Relaxed crystal structures

Fe3MoO6 (P-1), relaxed in r2SCAN+U:
{"group": "P-1", "cell": {"a": 5.084, "b": 8.943, "c": 5.541, "alpha": 122.19, "beta": 89.89, "gamma": 89.47}, "sites": [["Mo", "2i", 0.2517, 0.0989, 0.0434], ["Fe", "2i", 0.7478, 0.5996, 0.0621], ["Fe", "2i", 0.2462, 0.8793, 0.4192], ["Fe", "2i", 0.7521, 0.4019, 0.4396], ["O", "2i", 0.6072, 0.1625, 0.27], ["O", "2i", 0.0909, 0.6483, 0.2443], ["O", "2i", 0.5882, 0.8383, 0.2432], ["O", "2i", 0.0951, 0.3542, 0.2528], ["O", "2i", 0.0542, -0.0026, 0.2621], ["O", "2i", 0.5545, 0.4996, 0.2491]]}

FeMoO3 (P-31c), relaxed in r2SCAN+U:
{"group": "P-31c", "cell": {"a": 5.069, "c": 9.944}, "sites": [["Fe", "2a", 0, 0, 0.25], ["Fe", "2c", "1/3", "2/3", 0.25], ["Mo", "4f", "1/3", "2/3", 0.9752], ["O", "12i", 0.3175, 0.9748, 0.1291]]}

Fe4Mo3O15 (P3), relaxed in r2SCAN+U:
{"group": "P3", "cell": {"a": 5.784, "c": 12.969}, "sites": [["Fe", "3d", 0.3322, 0.0007, 0], ["Fe", "1a", 0, 0, 0.4985], ["Mo", "1a", 0, 0, 0.2097], ["Mo", "1a", 0, 0, 0.7901], ["Mo", "1b", "1/3", "2/3", 0.5454], ["O", "3d", 0.6537, -0.0017, 0.0007], ["O", "3d", 0.2813, 0.0013, 0.1556], ["O", "3d", 0.2831, 0.0085, 0.8459], ["O", "1a", 0, 0, 0.3462], ["O", "1a", 0, 0, 0.653], ["O", "3d", 0.2902, 0.3555, 0.4995], ["O", "1b", "1/3", "2/3", 0.6758]]}

Fe3MoO6 (Pna21), relaxed in r2SCAN+U:
{"group": "Pna2_1", "cell": {"a": 5.173, "b": 9.019, "c": 9.585}, "sites": [["Fe", "4a", 0.2046, 0.1508, 0.584], ["Fe", "4a", 0.6898, 0.0421, 0.7932], ["Mo", "4a", 0.808, 0.1628, 0.3051], ["Fe", "4a", 0.1922, 0.1483, 0.993], ["O", "4a", 0.9643, 0.3352, 0.4274], ["O", "4a", 0.5146, 0.4912, 0.4277], ["O", "4a", 0.6359, 0.9906, 0.1977], ["O", "4a", 0.1584, 0.1526, 0.1897], ["O", "4a", 0.8598, 0.1702, 0.6674], ["O", "4a", 0.5369, 0.1723, 0.9324]]}
